Relaxed structures from a DFT study of an ordered monolayer of the amine C4H11N (R-NH2 → RNH2*, R = butyl) on bare monoclinic ZrO2(-111)

They can include metastable forms, forms that only their symmetry keeps from distorting, and reference structures, such as a clean host or a free molecule. Many lattices were held, and may come from another functional. Learned potentials proposed many of the starting structures, and made any amorphous part.

A slab (8 C, 22 H, 2 N, 24 O and 12 Zr atoms), relaxed in rev-vdW-DF2 with the first 12 atoms held:
68
Lattice="6.3199 3.705 0 -5.6504 3.705 0 0 0 36" pbc="T T F"
O -3.968 3.232 1
O 5.032 4.147 1.446
O -1.214 4.237 1.537
Zr -2.443 2.347 1.899
O 2.582 4.364 1.926
O 1.8 2.027 2.142
Zr 3.832 2.599 2.155
Zr 0.589 0.353 2.428
Zr 0.657 3.833 2.431
O 0.226 5.848 2.948
O -0.562 2.257 3.149
O -3.377 3.098 3.498
O 3.754 2.921 4.145
O 1.034 3.904 4.523
O 0.247 0.3 4.738
Zr -0.106 5.768 5.059
Zr -0.275 2.277 5.33
O -1.384 4.166 5.32
Zr -3.366 3.573 5.534
O -2.252 1.72 5.554
Zr 2.784 3.839 5.774
O 1.79 1.865 6.114
O 1.643 5.687 6.318
O 4.591 3.031 6.634
O -0.319 2.551 7.398
O -3.085 3.598 7.751
O 2.439 3.719 7.876
Zr 1.42 1.774 8.396
Zr 2.037 5.705 8.51
Zr 4.525 3.27 8.616
O 0.021 5.14 8.619
O -5.392 3.782 8.935
Zr -1.229 3.542 8.98
O -2.319 1.549 9.283
O -2.344 5.493 9.408
O 0.439 2.715 9.897
H 1.287 4.042 10.562
N 1.716 4.988 10.787
H 2.643 4.806 11.185
H -2.239 2.506 11.342
H -0.164 5.698 11.342
N -1.824 3.445 11.369
H -3.628 4.496 11.579
C 0.864 5.711 11.743
H -0.896 3.325 11.791
H 1.166 6.773 11.772
H -2.197 5.412 11.964
C -2.657 4.419 12.096
H 0.465 4.105 13.155
C 0.888 5.128 13.156
H 1.943 5.002 13.474
C -2.85 4.125 13.581
H -3.361 3.154 13.711
H 1.01 1.611 13.801
H -0.899 6.11 13.88
H 2.503 2.494 14.107
H -1.863 4.016 14.068
H 0.584 7.017 14.15
C 0.159 5.998 14.178
C 2.004 1.523 14.282
C 0.247 5.442 15.599
H -0.196 4.434 15.662
C 1.844 1.295 15.784
H 1.297 5.358 15.924
H -4.318 4.047 15.994
H 1.258 2.098 16.256
H -2.825 4.964 16.284
H -0.279 6.085 16.323

A slab (8 C, 22 H, 2 N, 24 O and 12 Zr atoms), relaxed in rev-vdW-DF2 with the first 12 atoms held:
68
Lattice="6.3199 3.705 0 -5.6504 3.705 0 0 0 36" pbc="T T F"
O -3.968 3.232 1
O 5.032 4.147 1.446
O -1.214 4.237 1.537
Zr -2.443 2.347 1.899
O 2.582 4.364 1.926
O 1.8 2.027 2.142
Zr 3.832 2.599 2.155
Zr 0.589 0.353 2.428
Zr 0.657 3.833 2.431
O 0.226 5.848 2.948
O -0.562 2.257 3.149
O -3.377 3.098 3.498
O 3.756 2.937 4.149
O 1.037 3.903 4.52
O 0.246 0.299 4.74
Zr -0.11 5.767 5.065
Zr -0.271 2.277 5.303
O -1.391 4.169 5.298
Zr -3.371 3.574 5.537
O -2.244 1.722 5.575
Zr 2.784 3.839 5.789
O 1.79 1.87 6.118
O 1.641 5.677 6.319
O 4.579 3.02 6.653
O -0.277 2.627 7.362
O -3.1 3.613 7.732
O 2.445 3.719 7.913
Zr 1.432 1.784 8.424
Zr 2.039 5.724 8.528
Zr 4.515 3.261 8.643
O 0.024 5.162 8.622
Zr -1.206 3.522 8.898
O -5.407 3.811 8.892
O -2.292 1.596 9.246
O -2.351 5.449 9.452
O 0.362 2.714 9.898
H 1.326 4.184 10.703
N 1.737 5.138 10.818
H 2.662 5.034 11.271
H -0.157 5.941 11.28
H -2.908 3.48 11.356
H -1.151 1.678 11.478
H -1.252 3.989 11.742
C 0.868 5.949 11.697
H 1.215 6.997 11.659
C -2.104 3.379 12.113
N -1.764 1.957 12.256
H 1.473 1.527 12.657
H 3.026 2.337 12.761
H -1.233 1.814 13.121
C 0.85 5.453 13.141
H 0.332 4.477 13.186
C 2.37 1.627 13.298
C -2.591 3.972 13.43
H 1.892 5.258 13.454
H 4.802 2.916 13.813
H -3.287 3.257 13.904
H -5.61 3.714 14.006
H -1.732 4.06 14.124
C 0.201 6.443 14.107
H 1.445 3.142 14.585
C 1.987 2.19 14.667
H 1.346 1.482 15.221
H 2.882 2.368 15.287
C 0.273 5.988 15.564
H -0.237 5.021 15.709
H 1.32 5.858 15.884
H -0.197 6.717 16.242

A slab (8 C, 22 H, 2 N, 24 O and 12 Zr atoms), relaxed in rev-vdW-DF2 with the first 12 atoms held:
68
Lattice="6.3199 3.705 0 -5.6504 3.705 0 0 0 36" pbc="T T F"
O -3.968 3.232 1
O 5.032 4.147 1.446
O -1.214 4.237 1.537
Zr -2.443 2.347 1.899
O 2.582 4.364 1.926
O 1.8 2.027 2.142
Zr 3.832 2.599 2.155
Zr 0.589 0.353 2.428
Zr 0.657 3.833 2.431
O 0.226 5.848 2.948
O -0.562 2.257 3.149
O -3.377 3.098 3.498
O 3.755 2.922 4.145
O 1.035 3.905 4.523
O 0.247 0.302 4.739
Zr -0.106 5.769 5.059
Zr -0.274 2.278 5.332
O -1.383 4.166 5.317
Zr -3.364 3.578 5.536
O -2.251 1.722 5.563
Zr 2.786 3.838 5.773
O 1.791 1.868 6.112
O 1.643 5.69 6.317
O 4.588 3.027 6.634
O -0.312 2.553 7.402
O -3.087 3.614 7.755
O 2.437 3.717 7.875
Zr 1.425 1.78 8.403
Zr 2.031 5.71 8.492
Zr 4.522 3.266 8.619
O 0.01 5.141 8.627
O -5.392 3.786 8.933
Zr -1.222 3.508 9.002
O -2.313 1.554 9.262
O -2.355 5.513 9.45
O 0.434 2.724 9.91
H 1.286 4.107 10.615
N 1.739 5.049 10.771
H 2.693 4.895 11.113
H -3.025 3.739 11.283
N -2 3.671 11.343
H -0.075 5.922 11.31
H -1.713 4.634 11.555
C 0.96 5.875 11.697
H 1.321 6.921 11.653
H -2.011 1.753 12.188
H -0.505 2.634 12.36
C -1.601 2.752 12.422
C 0.958 5.392 13.146
H 0.527 4.377 13.203
H 2.001 5.297 13.501
H -0.854 6.43 13.699
C -2.046 3.215 13.811
H -3.142 3.368 13.812
H 0.619 7.369 13.927
H -1.607 4.208 14.017
C 0.194 6.356 14.051
H 4.193 4.965 14.719
H -0.571 2.073 14.903
C -1.664 2.242 14.927
C 0.222 5.963 15.525
H -0.173 4.946 15.671
H 1.25 5.969 15.916
H -0.377 6.649 16.144
C -2.077 2.715 16.32
H -3.159 2.916 16.368
H -1.563 3.646 16.602
H -1.843 1.961 17.088

A slab (4 C, 11 H, 1 N, 24 O and 12 Zr atoms), relaxed in rev-vdW-DF2 with the first 12 atoms held:
52
Lattice="6.3199 3.705 0 -5.6504 3.705 0 0 0 36" pbc="T T F"
O -3.968 3.232 1
O 5.032 4.147 1.446
O -1.214 4.237 1.537
Zr -2.443 2.347 1.899
O 2.582 4.364 1.926
O 1.8 2.027 2.142
Zr 3.832 2.599 2.155
Zr 0.589 0.353 2.428
Zr 0.657 3.833 2.431
O 0.226 5.848 2.948
O -0.562 2.257 3.149
O -3.377 3.098 3.498
O 3.758 2.941 4.148
O 1.038 3.904 4.52
O 0.247 0.3 4.742
Zr -0.11 5.768 5.065
Zr -0.271 2.279 5.302
O -1.392 4.169 5.288
Zr -3.369 3.574 5.538
O -2.242 1.722 5.575
Zr 2.786 3.842 5.787
O 1.791 1.873 6.119
O 1.64 5.677 6.319
O 4.573 3.012 6.654
O -0.279 2.639 7.36
O -3.089 3.607 7.727
O 2.455 3.73 7.915
Zr 1.443 1.79 8.406
Zr 2.033 5.736 8.528
Zr 4.514 3.26 8.645
O 0.025 5.172 8.64
O -5.416 3.826 8.835
Zr -1.198 3.509 8.914
O -2.303 1.604 9.289
O -2.348 5.436 9.455
O 0.395 2.729 9.882
H 1.357 4.172 10.656
N 1.733 5.134 10.825
H 0.415 0.48 11.229
H 2.681 5.033 11.204
H -0.174 5.786 11.407
H -2.918 3.364 11.705
C 0.855 5.809 11.811
H 2.23 2.095 12.018
C -5.043 3.544 12.105
C -3.58 3.697 12.529
H 0.834 5.223 12.751
H -0.043 0.219 12.916
C 2.419 1.438 12.882
H -2.172 5.244 13.167
H -3.361 3.031 13.385
H 1.806 1.795 13.726

A slab (4 C, 11 H, 1 N, 24 O and 12 Zr atoms), relaxed in rev-vdW-DF2 with the first 12 atoms held:
52
Lattice="6.3199 3.705 0 -5.6504 3.705 0 0 0 36" pbc="T T F"
O -3.968 3.232 1
O 5.032 4.147 1.446
O -1.214 4.237 1.537
Zr -2.443 2.347 1.899
O 2.582 4.364 1.926
O 1.8 2.027 2.142
Zr 3.832 2.599 2.155
Zr 0.589 0.353 2.428
Zr 0.657 3.833 2.431
O 0.226 5.848 2.948
O -0.562 2.257 3.149
O -3.377 3.098 3.498
O 3.757 2.938 4.149
O 1.037 3.903 4.52
O 0.247 0.3 4.741
Zr -0.11 5.767 5.066
Zr -0.271 2.278 5.302
O -1.391 4.169 5.297
Zr -3.37 3.574 5.538
O -2.243 1.722 5.572
Zr 2.786 3.841 5.787
O 1.791 1.873 6.12
O 1.642 5.676 6.318
O 4.576 3.018 6.654
O -0.284 2.624 7.361
O -3.096 3.606 7.726
O 2.455 3.726 7.916
Zr 1.438 1.787 8.412
Zr 2.034 5.731 8.527
Zr 4.514 3.259 8.647
O 0.023 5.167 8.621
Zr -1.202 3.51 8.908
O -5.416 3.821 8.86
O -2.309 1.605 9.291
O -2.349 5.432 9.455
O 0.388 2.736 9.881
H 1.311 4.192 10.675
N 1.694 5.153 10.829
H -0.15 6.102 11.135
H -4.439 4.028 11.281
H 2.615 5.057 11.272
C 0.782 5.923 11.703
H -1.016 1.068 11.895
C -4.925 3.542 12.144
H 0.899 2.58 12.48
H 0.485 5.326 12.585
C -0.317 0.803 12.71
H -4.136 3.349 12.897
C 0.312 2.079 13.265
H 5.412 4.005 13.497
H -0.455 2.784 13.621
H 0.981 1.857 14.112

A slab (4 C, 11 H, 1 N, 24 O and 12 Zr atoms), relaxed in rev-vdW-DF2 with the first 12 atoms held:
52
Lattice="6.3199 3.705 0 -5.6504 3.705 0 0 0 36" pbc="T T F"
O -3.968 3.232 1
O 5.032 4.147 1.446
O -1.214 4.237 1.537
Zr -2.443 2.347 1.899
O 2.582 4.364 1.926
O 1.8 2.027 2.142
Zr 3.832 2.599 2.155
Zr 0.589 0.353 2.428
Zr 0.657 3.833 2.431
O 0.226 5.848 2.948
O -0.562 2.257 3.149
O -3.377 3.098 3.498
O 3.756 2.936 4.149
O 1.037 3.905 4.521
O 0.247 0.3 4.74
Zr -0.11 5.767 5.065
Zr -0.271 2.278 5.304
O -1.39 4.167 5.297
Zr -3.37 3.576 5.539
O -2.242 1.721 5.58
Zr 2.783 3.84 5.788
O 1.791 1.872 6.118
O 1.642 5.678 6.32
O 4.575 3.012 6.652
O -0.275 2.633 7.363
O -3.099 3.615 7.734
O 2.446 3.725 7.912
Zr 1.435 1.788 8.428
Zr 2.045 5.728 8.532
Zr 4.515 3.267 8.638
O 0.03 5.17 8.646
Zr -1.195 3.515 8.906
O -5.412 3.819 8.884
O -2.303 1.597 9.252
O -2.342 5.45 9.455
O 0.376 2.73 9.893
H 1.314 4.216 10.757
N 1.647 5.2 10.855
H -3.186 3.59 11.098
H 0.813 5.734 11.127
H 3.566 4.776 11.57
C 2.683 5.343 11.903
H -1.559 5.282 12.004
C -3.259 3.104 12.091
H -1.135 2.781 12.286
H -4.078 3.645 12.605
C -1.939 3.305 12.838
H 2.34 4.909 12.862
C -1.581 4.786 12.991
H -0.599 4.916 13.475
H -2.332 5.316 13.602
H -1.997 2.829 13.835
